Relaxed structures: MgAs2O6

In MgAs2O6, every As atom was replaced by P, Sb or Bi. Each began in the structure of MgAs2O6, and the atoms and the lattice relaxed within its symmetry.

MgAs2O6 (P-31m), relaxed in rev-vdW-DF2 (VASP):
{"group": "P-31m", "cell": {"a": 4.829, "c": 4.546}, "sites": [["As", "2d", "1/3", "2/3", 0.5], ["Mg", "1a", 0, 0, 0], ["O", "6k", 0, 0.3616, 0.2737]]}

MgAs2O6 (P-31m), relaxed in r2SCAN+D3(BJ)-ATM (our DFT code):
{"group": "P-31m", "cell": {"a": 4.764, "c": 4.522}, "sites": [["As", "2d", "1/3", "2/3", 0.5], ["Mg", "1a", 0, 0, 0], ["O", "6k", 0, 0.3628, 0.2766]]}

MgAs2O6 (P-31m), relaxed in MS-PBEl (VASP):
{"group": "P-31m", "cell": {"a": 4.825, "c": 4.621}, "sites": [["As", "2d", "1/3", "2/3", 0.5], ["Mg", "1a", 0, 0, 0], ["O", "6k", 0, 0.3629, 0.2776]]}

MgAs2O6 (P-31m), relaxed in vdW-DF-C09 (SIESTA):
{"group": "P-31m", "cell": {"a": 4.866, "c": 4.552}, "sites": [["As", "2d", "1/3", "2/3", 0.5], ["Mg", "1a", 0, 0, 0], ["O", "6k", 0, 0.3637, 0.2691]]}

MgP2O6 (P-31m), relaxed in r2SCAN (our DFT code):
{"group": "P-31m", "cell": {"a": 4.471, "c": 4.502}, "sites": [["Mg", "1a", 0, 0, 0], ["O", "6k", 0, 0.371, 0.2909], ["P", "2d", "1/3", "2/3", 0.5]]}

MgP2O6 (P-31m), relaxed in r2SCAN+D3(BJ)-ATM (our DFT code):
{"group": "P-31m", "cell": {"a": 4.463, "c": 4.48}, "sites": [["Mg", "1a", 0, 0, 0], ["O", "6k", 0, 0.3708, 0.2901], ["P", "2d", "1/3", "2/3", 0.5]]}

MgP2O6 (P-31m), relaxed in MS-PBEl (VASP):
{"group": "P-31m", "cell": {"a": 4.498, "c": 4.559}, "sites": [["Mg", "1a", 0, 0, 0], ["O", "6k", 0, 0.3717, 0.2922], ["P", "2d", "1/3", "2/3", 0.5]]}

MgSb2O6 (P-31m), relaxed in r2SCAN+D3(BJ)-ATM (our DFT code):
{"group": "P-31m", "cell": {"a": 5.166, "c": 4.505}, "sites": [["Mg", "1a", 0, 0, 0], ["O", "6k", 0, 0.3505, 0.2637], ["Sb", "2d", "1/3", "2/3", 0.5]]}

MgSb2O6 (P-31m), relaxed in MS-PBEl (VASP):
{"group": "P-31m", "cell": {"a": 5.209, "c": 4.619}, "sites": [["Mg", "1a", 0, 0, 0], ["O", "6k", 0, 0.3511, 0.2658], ["Sb", "2d", "1/3", "2/3", 0.5]]}

MgBi2O6 (P-31m), relaxed in rev-vdW-DF2 (VASP):
{"group": "P-31m", "cell": {"a": 5.51, "c": 4.504}, "sites": [["Bi", "2d", "1/3", "2/3", 0.5], ["Mg", "1a", 0, 0, 0], ["O", "6k", 0, 0.3381, 0.2477]]}

MgBi2O6 (P-31m), relaxed in r2SCAN+D3(BJ)-ATM (our DFT code):
{"group": "P-31m", "cell": {"a": 5.432, "c": 4.491}, "sites": [["Bi", "2d", "1/3", "2/3", 0.5], ["Mg", "1a", 0, 0, 0], ["O", "6k", 0, 0.3403, 0.2523]]}

MgBi2O6 (P-31m), relaxed in MS-PBEl (VASP):
{"group": "P-31m", "cell": {"a": 5.488, "c": 4.617}, "sites": [["Bi", "2d", "1/3", "2/3", 0.5], ["Mg", "1a", 0, 0, 0], ["O", "6k", 0, 0.3406, 0.2539]]}

MgBi2O6 (P-31m), relaxed in vdW-DF-C09 (SIESTA):
{"group": "P-31m", "cell": {"a": 5.584, "c": 4.415}, "sites": [["Bi", "2d", "1/3", "2/3", 0.5], ["Mg", "1a", 0, 0, 0], ["O", "6k", 0, 0.3393, 0.2415]]}

MgP2O6 (P-31m), held on the lattice of MgAs2O6, relaxed in r2SCAN+D3(BJ)-ATM (our DFT code):
{"group": "P-31m", "cell": {"a": 4.764, "c": 4.522}, "sites": [["Mg", "1a", 0, 0, 0], ["O", "6k", 0, 0.3779, 0.2924], ["P", "2d", "1/3", "2/3", 0.5]]}

MgP2O6 (P-31m), held on the lattice of MgAs2O6, relaxed in MS-PBEl (VASP):
{"group": "P-31m", "cell": {"a": 4.825, "c": 4.62}, "sites": [["Mg", "1a", 0, 0, 0], ["O", "6k", 0, 0.3792, 0.295], ["P", "2d", "1/3", "2/3", 0.5]]}
